Relaxed structures: Ni(111) on Ta2O5(110) (B-type pentoxide structure)

The metal film is strained to fit the substrate, and the learned potential PET-MAD placed it. DFT then relaxed the substrate's upper half and the film's two nearest planes, with the rest of the film rigid.

The substrate's slab alone (40 O and 16 Ta atoms), relaxed in r2SCAN+rVV10:
56
Lattice="-1.5685 6.6522 0 -11.0245 0 0 0 0 27.0829" pbc="T T F"
O -11.299 4.627 5.5
O -5.786 4.627 5.5
O -10.748 0.993 5.628
O -5.236 0.993 5.628
Ta -10.811 2.833 6.097
Ta -5.298 2.833 6.097
O -8.3 0.577 6.55
O -2.788 0.577 6.55
O -9.126 3.075 6.663
O -3.614 3.075 6.663
Ta -11.517 6.116 6.748
Ta -6.005 6.116 6.748
O -6.466 2.713 7.479
O -0.954 2.713 7.479
O -7.519 5.5 7.644
O -2.007 5.5 7.644
Ta -8.13 1.831 7.968
Ta -2.618 1.831 7.968
O -10.328 5.204 8.106
O -4.816 5.204 8.106
O -9.932 0.965 8.439
O -4.42 0.965 8.439
O -7.142 0.627 9.082
O -1.63 0.627 9.082
O -8.459 3.295 9.241
O -2.947 3.295 9.241
Ta -8.822 5.169 9.203
Ta -3.31 5.169 9.203
Ta -10.879 1.119 10.227
Ta -5.367 1.119 10.227
O -11.148 2.957 10.177
O -5.636 2.958 10.177
O -7.017 5.627 10.222
O -1.505 5.627 10.222
O -9.744 5.306 10.94
O -4.231 5.306 10.94
O -9.342 1.063 11.292
O -3.829 1.063 11.292
Ta -11.553 4.467 11.387
Ta -6.041 4.466 11.387
O -6.633 0.755 11.743
O -1.121 0.755 11.743
O -7.694 3.563 11.882
O -2.182 3.563 11.882
Ta -8.171 0.144 12.632
Ta -2.659 0.144 12.632
O -10.557 3.208 12.716
O -5.045 3.208 12.716
O -11.394 5.695 12.822
O -5.882 5.695 12.822
Ta -8.867 3.432 13.263
Ta -3.355 3.432 13.263
O -8.937 5.271 13.744
O -3.425 5.271 13.744
O -8.382 1.638 13.87
O -2.869 1.638 13.87

The strained film alone (52 Ni atoms), relaxed in r2SCAN+rVV10:
52
Lattice="-1.5685 6.6522 0 -11.0245 0 0 0 0 27.0829" pbc="T T F"
Ni -1.222 0.122 16.25
Ni -5.583 0.634 16.25
Ni -9.944 1.146 16.25
Ni -3.281 1.657 16.25
Ni -7.641 2.169 16.25
Ni -0.978 2.681 16.25
Ni -5.339 3.192 16.25
Ni -9.699 3.704 16.25
Ni -3.036 4.216 16.25
Ni -7.397 4.728 16.25
Ni -11.757 5.239 16.25
Ni -5.094 5.751 16.25
Ni -9.455 6.263 16.25
Ni -2.683 0.309 18.182
Ni -7.044 0.82 18.182
Ni -0.381 1.332 18.182
Ni -4.741 1.844 18.182
Ni -9.102 2.355 18.182
Ni -2.439 2.867 18.182
Ni -6.8 3.379 18.182
Ni -11.16 3.89 18.182
Ni -4.497 4.402 18.182
Ni -8.858 4.914 18.182
Ni -2.194 5.426 18.182
Ni -6.555 5.937 18.182
Ni -10.916 6.449 18.182
Ni -4.145 0.493 20.125
Ni -8.506 1.005 20.125
Ni -1.842 1.517 20.125
Ni -6.203 2.028 20.125
Ni -10.564 2.54 20.125
Ni -3.9 3.052 20.125
Ni -8.261 3.563 20.125
Ni -1.598 4.075 20.125
Ni -5.958 4.587 20.125
Ni -10.319 5.099 20.125
Ni -3.656 5.61 20.125
Ni -8.017 6.122 20.125
Ni -12.377 6.634 20.125
Ni -1.238 0.152 22.126
Ni -5.599 0.664 22.126
Ni -9.96 1.175 22.126
Ni -3.296 1.687 22.126
Ni -7.657 2.199 22.126
Ni -0.993 2.711 22.126
Ni -5.354 3.222 22.126
Ni -9.715 3.734 22.126
Ni -3.051 4.246 22.126
Ni -7.412 4.757 22.126
Ni -11.773 5.269 22.126
Ni -5.109 5.781 22.126
Ni -9.47 6.293 22.126
